Relaxed structures from a DFT study of these cases:
- tetrakis(dimethylamido)zirconium adsorbed on a full inhibitor layer of acetic acid (bound by AcOH + OH* → C2H3O2* + H2O; 4.5 per nm²) on hydroxylated monoclinic ZrO2(-111), with 4.5 bridging OH per nm²
- the reaction [C2H3O2]* + Zr(NMe2)4 → NMe2* + [C2H3O2]Zr(NMe2)3* (Zr(NMe2)4 = tetrakis(dimethylamido)zirconium) at a full inhibitor layer of acetic acid (bound by AcOH + OH* → C2H3O2* + H2O; 4.5 per nm²) on hydroxylated monoclinic ZrO2(-111), with 4.5 bridging OH per nm²
- the reaction Zr(NMe2)4 → Zr(NMe2)3* + NMe2* (Zr(NMe2)4 = tetrakis(dimethylamido)zirconium) at a full inhibitor layer of acetic acid (bound by AcOH + OH* → C2H3O2* + H2O; 4.5 per nm²) on hydroxylated monoclinic ZrO2(-111), with 4.5 bridging OH per nm²
- tetrakis(dimethylamido)zirconium adsorbed on a full inhibitor layer of acetic acid (bound by AcOH + OH* → C2H3O2* + H2O; 4.5 per nm²), less one molecule per cell, on hydroxylated monoclinic ZrO2(-111), with 4.5 bridging OH per nm²
- the reaction O-H* + Zr(NMe2)4 → O-Zr(NMe2)3* + HNMe2 (Zr(NMe2)4 = tetrakis(dimethylamido)zirconium) at a full inhibitor layer of acetic acid (bound by AcOH + OH* → C2H3O2* + H2O; 4.5 per nm²), less one molecule per cell, on hydroxylated monoclinic ZrO2(-111), with 4.5 bridging OH per nm²
- the reaction Zr(NMe2)4 → Zr(NMe2)3* + NMe2* (Zr(NMe2)4 = tetrakis(dimethylamido)zirconium) at a full inhibitor layer of acetic acid (bound by AcOH + OH* → C2H3O2* + H2O; 4.5 per nm²), less one molecule per cell, on hydroxylated monoclinic ZrO2(-111), with 4.5 bridging OH per nm²
- the reaction [C2H3O2]* + Zr(NMe2)4 → NMe2* + [C2H3O2]Zr(NMe2)3* (Zr(NMe2)4 = tetrakis(dimethylamido)zirconium) at a full inhibitor layer of acetic acid (bound by AcOH + OH* → C2H3O2* + H2O; 4.5 per nm²), less one molecule per cell, on hydroxylated monoclinic ZrO2(-111), with 4.5 bridging OH per nm²

They can include metastable forms and reference structures, such as a clean host or a free molecule. Learned potentials proposed many of the starting structures, and made any amorphous part.

A slab (C18H46N4O83Zr37), relaxed in r2SCAN+rVV10 with the first 45 atoms held:
188
Lattice="11.9703 0 0 -4.9808 11.1149 0 0 0 30" pbc="T T F"
H 0.136 2.003 6.001
H 6.455 5.707 6.001
H 0.808 9.414 6
H 7.439 2.711 6.131
H 1.79 6.416 6.131
H -3.862 10.115 6.135
O -0.314 2.757 6.399
O 6.005 6.461 6.4
O 0.357 10.167 6.4
O 7.946 3.331 6.665
O 2.297 7.037 6.664
O -3.355 10.739 6.665
O 10.665 0.424 7.316
O 5.014 4.129 7.315
O -0.636 7.834 7.316
O 4.149 0.677 7.63
O 8.146 0.699 7.563
Zr 9.684 2.355 7.648
O -1.501 4.382 7.631
O 2.496 4.404 7.561
Zr 4.033 6.059 7.648
O -3.155 8.109 7.562
O 4.819 8.087 7.63
Zr -1.617 9.764 7.648
Zr 3.741 2.632 8.046
Zr -1.91 6.337 8.046
Zr 4.411 10.042 8.046
Zr 6.226 0.108 8.101
Zr 0.575 3.813 8.1
Zr 6.894 7.518 8.101
O 1.751 2.014 8.175
O 8.07 5.719 8.178
O 2.42 9.424 8.178
Zr 0.501 0.4 8.405
Zr 6.821 4.106 8.405
Zr 1.17 7.811 8.405
O 5.89 2.14 8.743
O 0.24 5.845 8.743
O 6.559 9.55 8.743
O -0.659 2.231 9.026
O 5.661 5.936 9.027
O 0.01 9.641 9.027
O 8.57 3.07 9.241
O 2.919 6.775 9.241
O -2.731 10.48 9.241
O 3.799 3 9.988
O -1.845 6.722 9.983
O 4.458 10.423 9.987
O 6.684 0.184 10.326
O 1.028 3.899 10.313
O 7.342 7.598 10.311
O 0.242 0.322 10.537
O 6.566 4.013 10.544
O 0.917 7.724 10.546
Zr 5.557 2.03 10.852
Zr -0.088 5.743 10.863
Zr 6.202 9.454 10.872
O -1.404 4.176 11.046
O 4.256 0.461 11.061
O 4.912 7.871 11.065
Zr -0.277 2.336 11.155
Zr 6.056 6.039 11.152
Zr 0.409 9.739 11.165
Zr -2.678 10.95 11.241
Zr 8.621 3.551 11.255
Zr 2.967 7.23 11.277
O 9.74 1.743 11.413
O 4.091 5.43 11.393
O -1.547 9.142 11.415
Zr 8.451 0.15 11.605
Zr 2.778 3.884 11.575
Zr -2.873 7.571 11.561
O 1.806 1.864 11.85
O 8.131 5.572 11.858
O 2.48 9.25 11.896
O 7.304 1.99 12.111
O 1.638 5.692 12.122
O -3.99 9.409 12.061
O 4.553 2.926 12.449
O -1.106 6.636 12.449
O 5.206 10.355 12.447
O -0.197 2.816 13.18
O 6.106 6.443 13.16
O 0.477 10.181 13.2
O -2.343 11.049 13.435
O 8.938 3.656 13.463
O 3.29 7.295 13.48
O 8.073 0.028 13.711
O 2.453 3.758 13.658
O -3.191 7.485 13.659
Zr 1.533 1.759 13.943
Zr 7.823 5.473 14.008
Zr 2.236 9.11 14.014
O 0.248 0.21 14.192
Zr 7.709 2.043 14.3
O 6.564 3.867 14.344
O 0.884 7.591 14.31
Zr -3.632 9.47 14.285
Zr 4.551 3.299 14.401
Zr -1.112 7.04 14.398
Zr 2.061 5.716 14.455
O 6.413 8.848 14.477
Zr 5.23 10.726 14.481
O 5.761 1.462 14.698
Zr -1.318 3.631 14.718
O 0.07 5.218 14.717
Zr 5.053 7.303 14.743
Zr -0.64 11.013 14.689
O 9.756 1.62 14.792
O 4.138 5.261 14.899
O -1.594 9.073 14.95
O 3.27 1.736 15.107
O -2.365 5.478 15.076
O 3.975 9.147 15.094
O 0.577 2.689 15.743
O 6.839 6.392 15.664
O 1.204 9.979 15.783
O 2.453 6.91 16.325
O 2.016 4.28 16.391
O -3.867 9.9 16.411
O 7.907 2.576 16.453
H 6.677 5.923 16.486
C 1.356 3.261 16.621
O 5.985 10.642 16.596
O 9.981 3.34 16.807
H -1.954 7.045 16.923
O 4.586 7.132 16.915
C 0.758 10.358 16.919
H -0.346 7.855 16.984
O -0.351 10.945 16.954
C 7.074 10.248 17.081
C 8.898 2.827 17.199
C 3.374 6.945 17.198
C -1.265 7.635 17.556
H -1.76 8.6 17.726
H 2.059 1.671 17.789
C 1.444 2.565 17.941
H 0.583 5.806 17.88
H 2.565 9.791 17.899
H -0.956 4.958 18.016
C 1.549 10.088 18.153
H 0.45 2.242 18.253
H 8.304 5.819 18.415
C -0.292 5.668 18.526
H 6.73 6.641 18.521
C 3.017 6.741 18.641
C 7.205 10.148 18.574
C 8.791 2.468 18.654
H 1.911 3.197 18.693
H 1.056 9.281 18.705
H 9.194 1.457 18.767
H 2.94 5.662 18.801
N -0.959 6.932 18.782
H 7.401 9.105 18.838
H 1.545 10.972 18.79
H 2.046 7.172 18.876
H -3.898 10.719 18.908
H 7.753 2.466 18.98
C 7.509 6.122 19.103
H 6.307 10.497 19.077
H -1.264 10.475 19.225
H 9.391 3.142 19.265
H 3.795 7.14 19.289
H 0.038 5.219 19.467
H 7.047 5.21 19.514
N 8.035 6.972 20.151
H 2.779 0.358 20.345
C -1.422 10.696 20.283
Zr -1.968 7.522 20.46
H 6.204 7.986 20.504
H 4.485 0.039 20.669
C 6.988 7.427 21.039
N -1.788 9.514 21.025
H 6.494 6.585 21.549
H 7.39 8.091 21.812
H 9.16 4.821 21.952
N -1.326 6.291 21.977
H 0.278 7.618 22.272
H -1.194 4.219 22.372
C -2.081 9.821 22.409
C -1.89 5.065 22.487
H -2.927 10.519 22.506
H 0.679 5.916 22.552
C -0.113 6.672 22.667
H -1.22 10.282 22.921
H -2.337 8.913 22.967
H -2.13 5.137 23.559
H -0.276 6.813 23.747

A slab (C18H46N4O83Zr37), relaxed in r2SCAN+rVV10 with the first 45 atoms held:
188
Lattice="11.9703 0 0 -4.9808 11.1149 0 0 0 30" pbc="T T F"
H 0.136 2.003 6.001
H 6.455 5.707 6.001
H 0.808 9.414 6
H 7.439 2.711 6.131
H 1.79 6.416 6.131
H -3.862 10.115 6.135
O -0.314 2.757 6.399
O 6.005 6.461 6.4
O 0.357 10.167 6.4
O 7.946 3.331 6.665
O 2.297 7.037 6.664
O -3.355 10.739 6.665
O 10.665 0.424 7.316
O 5.014 4.129 7.315
O -0.636 7.834 7.316
O 4.149 0.677 7.63
O 8.146 0.699 7.563
Zr 9.684 2.355 7.648
O -1.501 4.382 7.631
O 2.496 4.404 7.561
Zr 4.033 6.059 7.648
O -3.155 8.109 7.562
O 4.819 8.087 7.63
Zr -1.617 9.764 7.648
Zr 3.741 2.632 8.046
Zr -1.91 6.337 8.046
Zr 4.411 10.042 8.046
Zr 6.226 0.108 8.101
Zr 0.575 3.813 8.1
Zr 6.894 7.518 8.101
O 1.751 2.014 8.175
O 8.07 5.719 8.178
O 2.42 9.424 8.178
Zr 0.501 0.4 8.405
Zr 6.821 4.106 8.405
Zr 1.17 7.811 8.405
O 5.89 2.14 8.743
O 0.24 5.845 8.743
O 6.559 9.55 8.743
O -0.659 2.231 9.026
O 5.661 5.936 9.027
O 0.01 9.641 9.027
O 8.57 3.07 9.241
O 2.919 6.775 9.241
O -2.731 10.48 9.241
O 3.802 2.999 9.986
O -1.845 6.721 9.98
O 4.465 10.437 9.986
O 6.685 0.183 10.328
O 1.028 3.9 10.312
O 7.341 7.603 10.307
O 0.242 0.324 10.538
O 6.563 4.015 10.542
O 0.915 7.723 10.547
Zr 5.559 2.03 10.853
Zr -0.088 5.74 10.854
Zr 6.202 9.455 10.867
O -1.41 4.176 11.035
O 4.909 7.872 11.027
O 4.256 0.461 11.058
Zr -0.278 2.336 11.164
Zr 6.048 6.046 11.155
Zr 0.405 9.74 11.176
Zr -2.679 10.957 11.245
Zr 8.617 3.559 11.257
Zr 2.97 7.244 11.274
O 9.746 1.743 11.435
O 4.093 5.435 11.4
O -1.553 9.143 11.422
Zr 8.451 0.143 11.603
Zr 2.785 3.879 11.564
Zr -2.881 7.569 11.552
O 1.809 1.869 11.856
O 8.102 5.581 11.865
O 2.476 9.258 11.892
O 7.309 1.988 12.102
O 1.643 5.694 12.119
O -3.996 9.411 12.062
O 4.561 2.929 12.448
O -1.119 6.62 12.432
O 5.186 10.303 12.454
O -0.175 2.876 13.179
O 6.089 6.515 13.175
O 0.474 10.176 13.21
O -2.325 11.058 13.437
O 8.926 3.686 13.462
O 3.314 7.32 13.455
O 2.463 3.762 13.638
O -3.189 7.503 13.643
O 8.075 0.015 13.714
O 0.22 0.243 14.032
Zr 1.54 1.78 13.957
Zr 7.796 5.509 14.038
Zr 2.26 9.111 14.022
O 0.888 7.594 14.247
Zr 7.701 2.032 14.279
O 6.571 3.853 14.346
Zr -3.626 9.492 14.257
Zr 4.555 3.298 14.409
Zr 2.068 5.724 14.375
Zr -1.111 7.053 14.368
Zr 5.255 10.736 14.473
O 6.467 8.886 14.639
O 5.757 1.452 14.678
O 9.775 1.635 14.711
Zr -1.35 3.648 14.686
O 0.069 5.239 14.726
Zr -0.643 11.01 14.709
Zr 5.055 7.268 14.806
O 4.146 5.281 14.861
O -1.597 9.045 14.985
O 3.279 1.748 15.098
O -2.374 5.523 15.092
O 4.017 9.148 15.124
O 6.77 6.326 15.652
O 0.576 2.74 15.792
O 1.198 9.961 15.78
O 2.602 7.031 16.136
O -3.657 10.437 16.246
O 2.03 4.356 16.331
O 7.908 2.275 16.467
C 1.117 3.574 16.63
O 6.142 10.934 16.575
O 9.878 3.29 16.735
H 7.052 6.333 16.655
C 0.802 10.409 16.914
C -4.626 10.886 16.941
O -0.305 10.99 16.969
C 8.933 2.568 17.148
H 5.878 4.22 17.086
H -3.212 7.95 17.135
H 4.355 3.295 17.182
C 3.242 6.911 17.215
O 4.513 7.001 17.236
H 9.295 5.568 17.553
H 7.185 8.554 17.646
C 5.255 3.604 17.748
H 2.704 10.108 17.811
C 8.006 7.896 17.937
H 5.814 2.683 17.971
C 0.543 3.631 18.014
H -0.087 4.524 18.061
N 7.511 6.547 18.112
C 1.663 10.21 18.113
H 1.553 0.946 18.246
H -0.077 2.772 18.234
C 0.728 0.236 18.322
H 1.4 6.722 18.265
H 9.459 0.99 18.422
C 8.602 5.628 18.4
C 9.032 1.992 18.531
C 2.467 6.659 18.468
H 8.211 4.623 18.579
H 1.354 9.285 18.607
H 1.342 3.749 18.743
H -0.119 0.675 18.844
H 2.717 5.652 18.809
H -3.491 8.292 18.849
H 5.349 9.172 18.771
H 1.528 11.03 18.815
N 4.882 4.331 18.944
H -3.878 10.499 18.89
H 8.046 1.898 18.983
H 9.687 2.588 19.164
Zr 5.746 6.184 19.244
H 9.156 5.928 19.302
H 2.777 7.349 19.252
H 3.192 3.143 19.385
H 3.923 9.57 19.729
C 4.93 9.122 19.781
C 4.116 3.517 19.851
H 4.675 2.625 20.178
N 4.884 7.765 20.274
H 5.532 9.779 20.43
H 6.756 3.493 20.498
H 3.844 4.083 20.747
N 6.732 5.537 20.964
H 8.259 4.092 21.222
C 7.16 4.184 21.239
H 3.166 8 21.493
C 4.222 7.683 21.552
H 7.005 7.469 21.745
C 7.303 6.438 21.945
H 8.404 6.397 21.941
H 4.248 6.659 21.933
H 6.833 3.846 22.236
H 4.701 8.329 22.305
H 6.983 6.183 22.968

A slab (C10H22O83Zr36), relaxed in r2SCAN+rVV10 with the first 45 atoms held:
151
Lattice="11.9703 0 0 -4.9808 11.1149 0 0 0 27.5" pbc="T T F"
H 0.136 2.003 6.001
H 6.455 5.707 6.001
H 0.808 9.414 6
H 7.439 2.711 6.131
H 1.79 6.416 6.131
H -3.862 10.115 6.135
O -0.314 2.757 6.399
O 6.005 6.461 6.4
O 0.357 10.167 6.4
O 7.946 3.331 6.665
O 2.297 7.037 6.664
O -3.355 10.739 6.665
O 10.665 0.424 7.316
O 5.014 4.129 7.315
O -0.636 7.834 7.316
O 4.149 0.677 7.63
O 8.146 0.699 7.563
Zr 9.684 2.355 7.648
O -1.501 4.382 7.631
O 2.496 4.404 7.561
Zr 4.033 6.059 7.648
O -3.155 8.109 7.562
O 4.819 8.087 7.63
Zr -1.617 9.764 7.647
Zr 3.741 2.632 8.046
Zr -1.91 6.337 8.046
Zr 4.411 10.042 8.046
Zr 6.226 0.108 8.101
Zr 0.575 3.813 8.1
Zr 6.894 7.518 8.101
O 1.751 2.014 8.175
O 8.07 5.719 8.178
O 2.42 9.424 8.178
Zr 0.501 0.4 8.405
Zr 6.821 4.106 8.405
Zr 1.17 7.811 8.405
O 5.89 2.14 8.743
O 0.24 5.845 8.743
O 6.559 9.55 8.743
O -0.659 2.231 9.026
O 5.661 5.936 9.027
O 0.01 9.641 9.027
O 8.57 3.07 9.241
O 2.919 6.775 9.241
O -2.731 10.48 9.241
O 3.8 3 9.987
O -1.846 6.723 9.98
O 4.458 10.426 9.987
O 6.685 0.186 10.328
O 1.028 3.896 10.312
O 7.34 7.599 10.31
O 0.242 0.322 10.537
O 6.565 4.014 10.544
O 0.917 7.725 10.546
Zr 5.559 2.03 10.852
Zr -0.088 5.742 10.858
Zr 6.201 9.455 10.872
O -1.404 4.176 11.043
O 4.256 0.46 11.059
O 4.912 7.871 11.061
Zr -0.278 2.335 11.157
Zr 6.054 6.04 11.158
Zr 0.408 9.741 11.168
Zr -2.678 10.947 11.243
Zr 8.621 3.554 11.255
Zr 2.967 7.233 11.276
O 9.74 1.745 11.417
O 4.092 5.429 11.396
O -1.547 9.141 11.417
Zr 8.451 0.152 11.607
Zr 2.779 3.881 11.572
Zr -2.879 7.572 11.555
O 1.809 1.859 11.851
O 8.126 5.574 11.861
O 2.478 9.254 11.895
O 7.307 1.995 12.114
O 1.64 5.69 12.113
O -3.993 9.41 12.062
O 4.552 2.92 12.447
O -1.115 6.632 12.436
O 5.204 10.352 12.448
O -0.195 2.816 13.18
O 6.107 6.454 13.168
O 0.474 10.19 13.203
O -2.336 11.037 13.444
O 8.944 3.669 13.467
O 3.298 7.298 13.472
O 8.075 0.032 13.713
O 2.455 3.756 13.654
O -3.19 7.49 13.653
Zr 1.535 1.756 13.943
Zr 7.824 5.481 14.018
Zr 2.239 9.11 14.013
O 0.249 0.208 14.182
Zr 7.713 2.052 14.301
O 6.56 3.872 14.322
O 0.88 7.592 14.27
Zr -3.632 9.467 14.293
Zr 4.553 3.298 14.398
Zr 2.058 5.717 14.433
Zr -1.114 7.043 14.379
O 6.415 8.85 14.496
Zr 5.232 10.731 14.481
O 5.768 1.466 14.717
Zr -1.314 3.642 14.721
O 0.069 5.222 14.694
Zr -0.635 11.008 14.704
O 9.759 1.625 14.796
Zr 5.046 7.303 14.755
O 4.135 5.26 14.896
O -1.591 9.054 14.983
O 3.274 1.734 15.107
O -2.362 5.499 15.089
O 3.978 9.15 15.097
O 0.587 2.694 15.731
O 6.826 6.388 15.673
O 1.198 9.966 15.773
O 2.448 6.932 16.262
O 7.962 2.668 16.422
O 1.998 4.302 16.394
O -3.869 9.939 16.412
H 6.684 5.936 16.507
C 1.355 3.272 16.616
O 5.984 10.68 16.599
O 10.05 3.36 16.835
O 4.556 7.107 16.942
C 0.775 10.344 16.922
O -0.324 10.94 16.98
C 7.081 10.3 17.079
C 8.96 2.835 17.186
C 3.337 6.893 17.167
H 2.003 1.643 17.771
C 1.44 2.568 17.931
H 2.658 10.056 17.866
C 1.599 10.043 18.127
H 0.435 2.296 18.256
H 1.35 9.031 18.457
H 9.214 1.311 18.601
C 8.846 2.342 18.6
C 2.923 6.567 18.572
C 7.198 10.22 18.578
H 1.945 3.178 18.676
H 1.84 6.57 18.674
H 3.291 5.563 18.793
H 7.809 2.338 18.93
H 6.77 9.263 18.886
H -3.73 10.25 18.89
H 1.373 10.738 18.931
H 6.622 11.013 19.052
H 9.471 2.928 19.27
H 3.39 7.254 19.277

A slab (C18H46N4O83Zr37), relaxed in r2SCAN+rVV10 with the first 45 atoms held:
188
Lattice="11.9703 0 0 -4.9808 11.1149 0 0 0 30" pbc="T T F"
H 0.136 2.003 6.001
H 6.455 5.707 6.001
H 0.808 9.414 6
H 7.439 2.711 6.131
H 1.79 6.416 6.131
H -3.862 10.115 6.135
O -0.314 2.757 6.399
O 6.005 6.461 6.4
O 0.357 10.167 6.4
O 7.946 3.331 6.665
O 2.297 7.037 6.664
O -3.355 10.739 6.665
O 10.665 0.424 7.316
O 5.014 4.129 7.315
O -0.636 7.834 7.316
O 4.149 0.677 7.63
O 8.146 0.699 7.563
Zr 9.684 2.355 7.648
O -1.501 4.382 7.631
O 2.496 4.404 7.561
Zr 4.033 6.059 7.648
O -3.155 8.109 7.562
O 4.819 8.087 7.63
Zr -1.617 9.764 7.648
Zr 3.741 2.632 8.046
Zr -1.91 6.337 8.046
Zr 4.411 10.042 8.046
Zr 6.226 0.108 8.101
Zr 0.575 3.813 8.1
Zr 6.894 7.518 8.101
O 1.751 2.014 8.175
O 8.07 5.719 8.178
O 2.42 9.424 8.178
Zr 0.501 0.4 8.405
Zr 6.821 4.106 8.405
Zr 1.17 7.811 8.405
O 5.89 2.14 8.743
O 0.24 5.845 8.743
O 6.559 9.55 8.743
O -0.659 2.231 9.026
O 5.661 5.936 9.027
O 0.01 9.641 9.027
O 8.57 3.07 9.241
O 2.919 6.775 9.241
O -2.731 10.48 9.241
O 3.804 3.009 9.983
O -1.844 6.721 9.978
O 4.466 10.44 9.985
O 6.685 0.184 10.33
O 1.026 3.904 10.311
O 7.341 7.597 10.303
O 0.24 0.323 10.538
O 6.563 4.018 10.542
O 0.915 7.725 10.547
Zr -0.083 5.738 10.849
Zr 5.555 2.033 10.855
Zr 6.199 9.454 10.863
O 4.253 0.462 11.042
O -1.412 4.176 11.031
O 4.915 7.867 11.029
Zr -0.282 2.338 11.166
Zr 6.057 6.041 11.155
Zr 0.402 9.739 11.177
Zr -2.678 10.963 11.237
Zr 8.614 3.571 11.267
Zr 2.973 7.247 11.277
O 4.104 5.44 11.419
O -1.555 9.14 11.432
O 9.745 1.745 11.451
Zr -2.886 7.552 11.549
Zr 8.447 0.146 11.597
Zr 2.787 3.883 11.564
O 1.805 1.879 11.847
O 8.1 5.58 11.878
O 2.477 9.26 11.891
O 7.309 1.996 12.102
O 1.649 5.702 12.114
O -3.996 9.402 12.051
O 4.55 2.921 12.444
O -1.123 6.61 12.422
O 5.173 10.278 12.455
O -0.181 2.895 13.179
O 6.128 6.536 13.188
O 0.482 10.197 13.205
O -2.32 11.071 13.412
O 8.919 3.705 13.49
O 3.323 7.338 13.471
O 2.452 3.767 13.634
O -3.191 7.506 13.647
O 8.082 0.03 13.709
O 0.199 0.248 13.924
Zr 1.528 1.783 13.945
Zr 2.269 9.126 14.021
Zr 7.758 5.527 14.113
O 0.889 7.612 14.209
Zr -3.608 9.505 14.204
Zr 7.696 2.036 14.274
O 6.556 3.861 14.305
Zr -1.098 7.068 14.345
Zr 4.53 3.317 14.41
Zr 2.07 5.744 14.379
Zr 5.269 10.76 14.461
O 5.755 1.462 14.679
O 9.78 1.644 14.727
Zr -1.352 3.67 14.688
O 0.065 5.251 14.724
O 6.512 8.9 14.709
Zr -0.646 11.027 14.693
O 4.13 5.307 14.833
Zr 5.097 7.293 14.792
O -1.592 9.053 14.957
O 3.27 1.75 15.071
O -2.374 5.562 15.104
O 4.031 9.165 15.112
O 0.563 2.74 15.796
O 6.748 6.253 15.831
O 1.216 9.978 15.8
O -3.549 10.633 16.097
O 2.403 7 16.223
O 2.05 4.333 16.313
O 7.897 2.249 16.474
H 5.851 3.538 16.456
O 6.254 11.031 16.531
C 1.132 3.566 16.626
H 8.811 6.543 16.64
O 9.812 3.359 16.72
C -4.501 11.038 16.842
H 4.114 3.176 16.883
O 4.493 7.077 16.94
C 0.764 10.4 16.918
O -0.365 10.946 16.943
C 8.952 2.524 17.117
C 3.248 6.977 17.158
C 5.139 3.339 17.265
H 7.877 8.589 17.317
H -2.333 8.741 17.318
H -1.018 6.554 17.413
N 8.851 6.772 17.635
H 5.446 2.373 17.697
C -3.179 8.225 17.786
H 5.755 8.973 17.879
H 2.58 9.911 17.939
C 0.624 3.604 18.037
Zr 6.509 5.996 18.035
H 9.845 0.915 18.077
H 1.793 1.025 18.092
H -1.864 5.17 18.14
C -1.829 6.256 18.097
C 0.916 0.387 18.203
H -0.278 3.018 18.156
N 5.172 4.418 18.211
C 1.573 10.258 18.162
H 0.435 4.645 18.302
C 9.232 1.772 18.379
C 2.742 6.829 18.553
H 6.579 0.107 18.669
H 0.121 0.888 18.746
H 1.406 3.236 18.703
H 2.443 5.787 18.666
H 1.85 7.439 18.683
H 8.321 1.412 18.843
H -3.216 8.468 18.85
H 1.071 9.558 18.832
H -3.74 10.629 18.771
C 5.618 8.828 18.95
H 9.799 2.38 19.082
H 3.306 3.985 19.077
H -1.595 6.657 19.081
H 4.565 9.076 19.172
H 3.508 7.062 19.287
C 4.364 4.095 19.359
N 5.956 7.488 19.375
H 6.789 3.05 19.487
H 6.231 9.576 19.475
N 7.543 5.007 19.623
H 4.659 3.139 19.82
H 4.43 4.871 20.124
C 7.283 3.709 20.199
H 8.541 6.756 20.253
H 8.217 3.223 20.522
C 8.417 5.711 20.538
H 9.414 5.245 20.608
C 5.775 7.371 20.804
H 6.652 3.772 21.105
H 5.953 6.351 21.14
H 4.748 7.652 21.097
H 6.449 8.041 21.362
H 8.009 5.704 21.562

A slab (C16H39N3O83Zr37), relaxed in r2SCAN+rVV10 with the first 45 atoms held:
178
Lattice="11.9703 0 0 -4.9808 11.1149 0 0 0 30" pbc="T T F"
H 0.136 2.003 6.001
H 6.455 5.707 6.001
H 0.808 9.414 6
H 7.439 2.711 6.131
H 1.79 6.416 6.131
H -3.862 10.115 6.135
O -0.314 2.757 6.399
O 6.005 6.461 6.4
O 0.357 10.167 6.4
O 7.946 3.331 6.665
O 2.297 7.037 6.664
O -3.355 10.739 6.665
O 10.665 0.424 7.316
O 5.014 4.129 7.315
O -0.636 7.834 7.316
O 4.149 0.677 7.63
O 8.146 0.699 7.563
Zr 9.684 2.355 7.648
O -1.501 4.382 7.631
O 2.496 4.404 7.561
Zr 4.033 6.059 7.648
O -3.155 8.109 7.562
O 4.819 8.087 7.63
Zr -1.617 9.764 7.648
Zr 3.741 2.632 8.046
Zr -1.91 6.337 8.046
Zr 4.411 10.042 8.046
Zr 6.226 0.108 8.101
Zr 0.575 3.813 8.1
Zr 6.894 7.518 8.101
O 1.751 2.014 8.175
O 8.07 5.719 8.178
O 2.42 9.424 8.178
Zr 0.501 0.4 8.405
Zr 6.821 4.106 8.405
Zr 1.17 7.811 8.405
O 5.89 2.14 8.743
O 0.24 5.845 8.743
O 6.559 9.55 8.743
O -0.659 2.231 9.026
O 5.661 5.936 9.027
O 0.01 9.641 9.027
O 8.57 3.07 9.241
O 2.919 6.775 9.241
O -2.731 10.48 9.241
O 3.804 3.001 9.985
O -1.847 6.72 9.982
O 4.46 10.429 9.988
O 6.686 0.185 10.328
O 1.026 3.901 10.312
O 7.341 7.596 10.307
O 0.239 0.321 10.536
O 6.566 4.014 10.544
O 0.917 7.725 10.546
Zr 5.559 2.028 10.854
Zr -0.089 5.742 10.859
Zr 6.201 9.455 10.869
O -1.408 4.178 11.044
O 4.256 0.46 11.054
Zr 6.059 6.036 11.149
O 4.913 7.871 11.053
Zr -0.28 2.336 11.158
Zr 0.406 9.739 11.172
Zr -2.677 10.951 11.239
Zr 8.617 3.562 11.266
Zr 2.97 7.239 11.274
O 9.74 1.747 11.427
O 4.095 5.433 11.4
O -1.549 9.14 11.421
Zr 8.451 0.15 11.608
Zr 2.782 3.881 11.564
Zr -2.879 7.561 11.56
O 1.807 1.863 11.844
O 8.116 5.577 11.88
O 2.478 9.256 11.896
O 7.305 1.991 12.112
O 1.643 5.696 12.117
O -3.992 9.407 12.054
O 4.55 2.917 12.447
O -1.11 6.633 12.44
O 5.199 10.335 12.454
O -0.19 2.837 13.175
O 6.105 6.476 13.159
O 0.482 10.19 13.205
O -2.328 11.051 13.433
O 8.924 3.672 13.474
O 3.296 7.316 13.47
O 2.45 3.753 13.636
O 8.079 0.027 13.719
O -3.194 7.494 13.658
Zr 1.537 1.768 13.94
Zr 2.244 9.116 14.022
O 0.243 0.221 14.128
Zr 7.788 5.506 14.076
Zr 7.709 2.047 14.295
O 6.548 3.874 14.328
O 0.888 7.591 14.285
Zr -3.614 9.481 14.256
Zr 4.538 3.301 14.403
Zr 2.054 5.717 14.404
Zr -1.113 7.043 14.386
O 6.434 8.868 14.531
Zr 5.246 10.731 14.484
O 5.765 1.466 14.711
Zr -1.337 3.644 14.703
O 0.067 5.218 14.704
Zr 5.068 7.304 14.725
Zr -0.634 11.016 14.703
O 9.772 1.625 14.766
O 4.12 5.276 14.856
O -1.576 9.056 14.955
O 3.273 1.738 15.102
O -2.369 5.503 15.079
O 3.992 9.146 15.121
O 6.779 6.378 15.736
O 0.581 2.683 15.751
O 1.203 9.969 15.789
O 2.009 4.3 16.333
O 2.427 6.913 16.311
O -3.761 10.066 16.324
O 7.989 2.586 16.408
C 1.228 3.388 16.629
H 5.769 3.657 16.631
O 6.099 10.792 16.608
O 10.051 3.335 16.818
O 4.548 6.994 16.912
C 0.727 10.296 16.933
C -4.712 10.55 17.025
O -0.362 10.912 16.97
H -2.917 7.8 17.073
C 9.009 2.713 17.152
C 3.32 6.772 17.181
H -1.543 6.713 17.37
H 4.263 3.453 17.594
C 5.365 3.494 17.636
Zr 6.641 6.295 17.778
C -2.439 7.173 17.831
H 5.721 2.501 17.942
H 2.548 9.982 17.985
C 1.001 3.055 18.072
H 0.159 2.381 18.184
H 4.721 9.018 18.172
C 1.475 9.913 18.163
H 9.293 0.98 18.282
N 8.631 6.167 18.342
H 1.245 8.866 18.377
H 1.622 0.13 18.508
C 8.984 2.014 18.479
H 1.909 2.588 18.463
N 5.841 4.545 18.51
H 2.938 5.199 18.473
C 2.963 6.289 18.547
C -4.348 10.791 18.461
H 0.828 3.973 18.633
H -2.08 7.853 18.623
H 1.964 6.621 18.823
H 7.978 2.004 18.895
H -4.282 9.81 18.939
H -0.106 0.282 18.978
H -1.828 4.834 18.961
H 1.168 10.522 19.01
H 9.691 2.458 19.176
N 6.104 7.789 19.181
C 5.087 8.82 19.178
H 3.711 6.57 19.282
C 9.266 5.368 19.358
H 5.477 9.766 19.579
H 8.569 4.625 19.753
H 4.227 8.56 19.82
C 5.53 4.269 19.893
H 4.449 4.134 20.056
H 6.021 3.346 20.239
H -2.352 5.985 20.204
H 5.862 5.086 20.539
H 7.489 6.961 20.541
C 6.711 7.726 20.498
H 7.173 8.684 20.79
H 5.966 7.493 21.278
